Relaxed crystal structures

Rb3Mn5O12 (P-1), relaxed in r2SCAN:
{"group": "P-1", "cell": {"a": 5.691, "b": 7.594, "c": 7.447, "alpha": 108.6, "beta": 66.03, "gamma": 101.57}, "sites": [["Rb", "2i", 0.811, 0.1287, 0.4677], ["Rb", "1h", 0.5, 0.5, 0.5], ["Mn", "1d", 0.5, 0, 0], ["Mn", "2i", 0.3213, 0.3255, 0.0028], ["Mn", "2i", 0.8348, 0.3255, -0.0026], ["O", "2i", 0.9781, 0.2945, 0.1627], ["O", "2i", 0.1728, 0.9092, 0.1546], ["O", "2i", 0.6316, 0.9137, 0.1493], ["O", "2i", 0.4787, 0.2555, 0.1549], ["O", "2i", 0.3259, 0.5905, 0.1449], ["O", "2i", 0.8206, 0.6001, 0.15]]}

MnO2 (P21/c), relaxed in r2SCAN:
{"group": "P2_1/c", "cell": {"a": 7.353, "b": 4.271, "c": 5.304, "beta": 101.97}, "sites": [["Mn", "2a", 0, 0, 0], ["Mn", "4e", 0.3342, -0.0023, 0.8095], ["O", "4e", 0.1109, 0.221, 0.7659], ["O", "4e", 0.2212, 0.7686, 0.0366], ["O", "4e", 0.4464, 0.2352, 0.0986]]}
